Relaxed structures from a DFT study of these cases:
- dimethylbis(methylcyclopentadienyl)hafnium adsorbed on a full inhibitor layer of acetic acid (bound by AcOH + NH2* → C2H3O2* + NH3; 4.3 per nm²) on amorphous Si3N4 with 4.3 NH2 and 4.3 NH per nm²
- the reaction [C2H3O2]* + Hf(MeCp)2Me2 → Me* + [C2H3O2]Hf(MeCp)2Me (Hf(MeCp)2Me2 = dimethylbis(methylcyclopentadienyl)hafnium) at a full inhibitor layer of acetic acid (bound by AcOH + NH2* → C2H3O2* + NH3; 4.3 per nm²) on amorphous Si3N4 with 4.3 NH2 and 4.3 NH per nm²
- the reaction N-H* + Hf(MeCp)2Me2 → N-Hf(MeCp)2Me* + CH4 (Hf(MeCp)2Me2 = dimethylbis(methylcyclopentadienyl)hafnium) at a full inhibitor layer of acetic acid (bound by AcOH + NH2* → C2H3O2* + NH3; 4.3 per nm²) on amorphous Si3N4 with 4.3 NH2 and 4.3 NH per nm²
- dimethylbis(methylcyclopentadienyl)hafnium adsorbed on a full inhibitor layer of acetic acid (bound by AcOH + NH2* → C2H3O2* + NH3; 4.3 per nm²), less one molecule per cell, on amorphous Si3N4 with 4.3 NH2 and 4.3 NH per nm²
- the reaction [C2H3O2]* + Hf(MeCp)2Me2 → Me* + [C2H3O2]Hf(MeCp)2Me (Hf(MeCp)2Me2 = dimethylbis(methylcyclopentadienyl)hafnium) at a full inhibitor layer of acetic acid (bound by AcOH + NH2* → C2H3O2* + NH3; 4.3 per nm²), less one molecule per cell, on amorphous Si3N4 with 4.3 NH2 and 4.3 NH per nm²
- the reaction N-H* + Hf(MeCp)2Me2 → N-Hf(MeCp)2Me* + CH4 (Hf(MeCp)2Me2 = dimethylbis(methylcyclopentadienyl)hafnium) at a full inhibitor layer of acetic acid (bound by AcOH + NH2* → C2H3O2* + NH3; 4.3 per nm²), less one molecule per cell, on amorphous Si3N4 with 4.3 NH2 and 4.3 NH per nm²

They can include metastable forms and reference structures, such as a clean host or a free molecule. Learned potentials proposed many of the starting structures, and made any amorphous part.

A slab (C22H52HfN42O8Si31), relaxed in r2SCAN+rVV10 with the first 39 atoms held:
156
Lattice="10.7284 0 0 0.5929 10.8538 0 0 0 30" pbc="T T F"
H 2.188 4.547 6
H 5.754 2.33 6.18
H 10.494 4.261 6.169
H 3.997 7.335 6.398
H 6.981 8.052 6.417
H 3.483 2.948 6.589
H 6.258 10.457 6.727
H 5.228 4.859 6.786
Si 1.007 4.577 6.898
H 1.956 8.568 7.009
H 10.335 1.802 7.178
N 3.734 6.919 7.282
Si 5.192 1.868 7.478
N 3.711 2.662 7.536
N 8.811 6.255 7.483
H 2.967 10.382 7.474
N 5.474 0.144 7.553
H 8.732 0.884 7.606
H 11.187 8.916 7.608
N 0.959 6.191 7.706
Si 7.428 7.49 7.714
N 8.138 0.096 7.828
Si 4.791 5.75 7.882
Si 2.231 7.385 7.867
N 10.335 8.554 8.019
N 1.193 3.546 8.275
Si 10.277 6.88 8.401
N 3.258 10.443 8.433
Si 10.619 2.415 8.501
N 6.178 6.616 8.522
Si 6.697 0.455 8.707
N 6.376 2.136 8.839
Si 2.889 3.427 8.774
Si 9.291 9.658 8.783
Si 8.696 4.95 8.914
N 7.897 8.588 8.904
N 9.094 3.269 8.985
N 3.942 4.813 9.137
N 2.371 7.853 9.543
Si 2.261 0.797 9.615
N 0.54 1.138 9.559
Si 3.481 9.263 9.637
Si 7.496 3.032 9.827
N 9.805 5.958 9.781
N 7.27 4.739 9.883
N 3.077 2.269 10.002
N 4.978 8.645 10.04
Si 6.638 8.917 10.038
Si 6.42 6.198 10.215
N 7.103 10.531 10.347
N 9.645 10.518 10.315
Si 3.927 5.094 10.828
N 3.42 10.564 10.805
Si 10.528 0.261 10.899
Si 1.954 7.081 11.111
N 7.044 7.585 11.082
N 5.006 6.291 11.237
N 2.299 5.348 11.284
N 7.771 2.449 11.441
Si 10.03 5.749 11.443
Si 8.429 10.333 11.513
Si 3.652 2.453 11.626
N 4.647 3.797 11.637
Si 4.689 7.94 11.646
N 0.961 9.671 11.608
N 10.519 4.107 11.797
N 11.096 7.061 11.752
N 4.739 1.259 12.203
N 3.023 7.995 12.158
N 10.476 1.36 12.26
Si 9.424 2.765 12.279
Si 1.437 4.228 12.309
Si 4.369 10.698 12.26
Si 10.627 8.575 12.444
N 8.944 8.858 12.375
Si 6.442 1.733 12.469
N 8.697 5.994 12.475
Si 7.935 7.489 12.5
N 2.216 2.707 12.581
H 4.913 4.109 12.567
N 5.275 9.27 12.63
N 7.394 0.396 12.9
Si 2.128 9.372 12.859
H 8.568 5.303 13.209
Si 1.261 1.395 13.257
N 2.943 10.832 13.307
H 5.41 9.118 13.625
O 6.268 2.828 13.744
H 7.779 10.686 13.714
N 9.027 3.277 13.876
O 1.261 4.934 13.852
O 6.993 7.478 13.907
N 0.837 8.844 13.878
O 3.437 5.241 14.315
H 9.804 3.707 14.36
H 8.559 2.628 14.492
C 2.268 5.362 14.617
H 0.883 8.299 14.724
C 0.829 1.701 15.037
C 5.973 2.437 14.993
C 7.549 7.217 15.106
H 10.651 1.16 15.315
O 5.847 1.272 15.308
H 0.71 2.754 15.291
O 8.746 7.13 15.271
H 1.652 1.292 15.623
H 5.049 4.25 15.58
H 5.631 6.59 15.827
C 5.86 3.602 15.921
H 6.781 4.186 15.863
C 1.799 5.989 15.898
H 0.719 6.129 15.91
H 10.005 9.911 15.922
H 3.906 10.455 15.893
H 2.302 6.948 16.033
C 6.528 7.093 16.19
H 4.141 8.789 16.383
H 6.227 8.101 16.483
H 2.091 5.34 16.728
C 4.283 9.826 16.705
H 3.588 1.705 16.812
H 5.357 10.025 16.787
H 5.682 3.269 16.94
H 6.953 6.58 17.049
O 1.615 9.514 16.951
C 9.951 9.75 16.999
H 9.584 8.73 17.144
H 9.258 10.442 17.475
C 0.583 9.865 17.603
H 1.06 1.992 17.718
H 5.89 0.872 17.836
C 3.251 1.607 17.833
H 3.418 7.06 17.965
C 1.931 1.755 18.307
H 0.734 7.23 18.578
Hf 3.032 10.188 18.564
C 3.473 7.688 18.84
H 5.599 8.354 18.83
O 0.76 10.307 18.778
C 5.566 1.033 18.864
C 4.087 1.247 18.923
H 6.099 1.906 19.254
C 4.623 8.377 19.29
H 5.88 0.175 19.465
C 1.022 7.413 19.615
C 1.942 1.502 19.704
C 2.397 7.987 19.7
C 3.267 1.215 20.079
H 0.982 6.454 20.138
H 11.012 8.077 20.065
H 1.078 1.5 20.35
C 4.263 9.108 20.439
C 2.881 8.897 20.678
H 4.927 9.716 21.03
H 3.6 0.992 21.08
H 2.295 9.329 21.476

A slab (C7H32N42O6Si31), relaxed in r2SCAN+rVV10 with the first 39 atoms held:
118
Lattice="10.7284 0 0 0.5929 10.8538 0 0 0 30" pbc="T T F"
H 2.188 4.547 6
H 5.754 2.33 6.18
H 10.494 4.261 6.169
H 3.997 7.335 6.398
H 6.981 8.052 6.417
H 3.483 2.948 6.589
H 6.258 10.457 6.727
H 5.228 4.859 6.786
Si 1.007 4.577 6.898
H 1.956 8.568 7.009
H 10.335 1.802 7.178
N 3.734 6.919 7.282
Si 5.192 1.868 7.478
N 3.711 2.662 7.536
N 8.811 6.255 7.483
H 2.967 10.382 7.474
N 5.474 0.144 7.553
H 8.732 0.884 7.606
H 11.187 8.916 7.608
N 0.959 6.191 7.706
Si 7.428 7.49 7.714
N 8.138 0.096 7.828
Si 4.791 5.75 7.882
Si 2.231 7.385 7.867
N 10.335 8.554 8.019
N 1.193 3.546 8.275
Si 10.277 6.88 8.401
N 3.258 10.443 8.433
Si 10.619 2.415 8.501
N 6.178 6.616 8.522
Si 6.697 0.455 8.707
N 6.376 2.136 8.839
Si 2.889 3.427 8.774
Si 9.291 9.658 8.783
Si 8.696 4.95 8.914
N 7.897 8.588 8.904
N 9.094 3.269 8.985
N 3.942 4.813 9.137
N 2.371 7.853 9.543
Si 2.257 0.796 9.616
N 0.537 1.142 9.567
Si 3.481 9.262 9.636
Si 7.494 3.031 9.833
N 9.801 5.961 9.783
N 7.272 4.74 9.888
N 3.076 2.267 9.998
N 4.978 8.64 10.024
Si 6.638 8.919 10.036
Si 6.422 6.198 10.213
N 7.106 10.531 10.344
N 9.649 10.515 10.319
Si 3.933 5.089 10.828
N 3.41 10.56 10.808
Si 10.523 0.274 10.913
Si 1.963 7.073 11.106
N 7.044 7.587 11.081
N 5.012 6.287 11.238
N 2.304 5.341 11.281
Si 10.031 5.751 11.445
N 7.761 2.45 11.451
Si 8.431 10.325 11.513
Si 3.656 2.451 11.619
N 4.654 3.792 11.637
Si 4.701 7.94 11.634
N 0.956 9.686 11.629
N 11.105 7.058 11.743
N 10.521 4.108 11.795
N 3.033 7.992 12.148
N 4.738 1.256 12.187
N 10.474 1.368 12.281
Si 9.418 2.775 12.295
Si 1.438 4.221 12.301
Si 4.365 10.701 12.259
Si 10.635 8.568 12.438
N 8.951 8.849 12.38
Si 6.439 1.719 12.477
N 8.719 6.01 12.502
Si 7.931 7.486 12.506
N 2.22 2.702 12.575
H 4.91 4.103 12.571
N 5.277 9.279 12.6
N 7.39 0.38 12.895
Si 2.136 9.361 12.854
H 8.573 5.317 13.233
Si 1.269 1.396 13.274
N 2.944 10.821 13.319
H 5.552 9.147 13.564
H 7.812 10.683 13.724
O 6.253 2.759 13.801
N 9.006 3.325 13.859
O 1.273 4.906 13.863
O 6.953 7.538 13.873
N 0.861 8.787 13.884
O 3.46 5.214 14.259
H 9.719 3.824 14.369
H 8.39 2.823 14.474
C 2.304 5.258 14.628
H 0.961 8.088 14.605
C 5.812 2.283 14.987
C 0.887 1.706 15.062
C 7.057 6.894 15.059
O 5.605 1.107 15.185
H 0.452 2.68 15.275
H 0.205 0.935 15.427
O 8.009 6.227 15.378
H 4.969 6.724 15.369
H 1.828 1.612 15.61
H 4.91 4.089 15.623
C 5.838 7.124 15.898
C 5.649 3.375 15.994
C 1.882 5.673 16.007
H 0.889 6.12 16.006
H 5.681 8.196 16.034
H 6.589 3.923 16.097
H 2.619 6.345 16.443
H 1.833 4.772 16.625
H 5.339 2.959 16.949
H 5.949 6.637 16.863

A molecule (C15H20HfO2), relaxed in r2SCAN+rVV10:
38
C15H20HfO2
C -3.333 1.209 -2.338
C -2.117 0.804 -1.569
O -0.958 1.045 -2.029
O -2.202 0.218 -0.452
H -3.309 2.287 -2.506
H -4.24 0.933 -1.807
H -3.311 0.734 -3.319
Hf 0.103 0.155 -0.274
C 0.904 -2.043 0.62
C -0.486 -2.188 0.383
C -1.556 -2.441 1.395
C -0.668 -2.127 -1.025
C 0.581 -1.921 -1.636
C 1.561 -1.856 -0.617
H 1.378 -2.068 1.589
H -1.813 -3.503 1.43
H -2.464 -1.887 1.151
H -1.235 -2.15 2.396
H -1.621 -2.184 -1.527
H 0.756 -1.782 -2.691
H 2.615 -1.685 -0.761
C 0.31 0.521 2.221
C 1.476 1.087 1.642
C 2.89 0.674 1.893
C 1.055 2.192 0.863
C -0.351 2.285 0.932
C -0.812 1.249 1.785
H 0.291 -0.331 2.883
H 3.52 0.87 1.025
H 2.965 -0.387 2.134
H 3.309 1.229 2.736
H 1.707 2.833 0.292
H -0.967 3.008 0.419
H -1.842 1.029 2.015
C 1.76 0.937 -1.619
H 1.566 1.986 -1.866
H 2.772 0.879 -1.204
H 1.766 0.389 -2.565
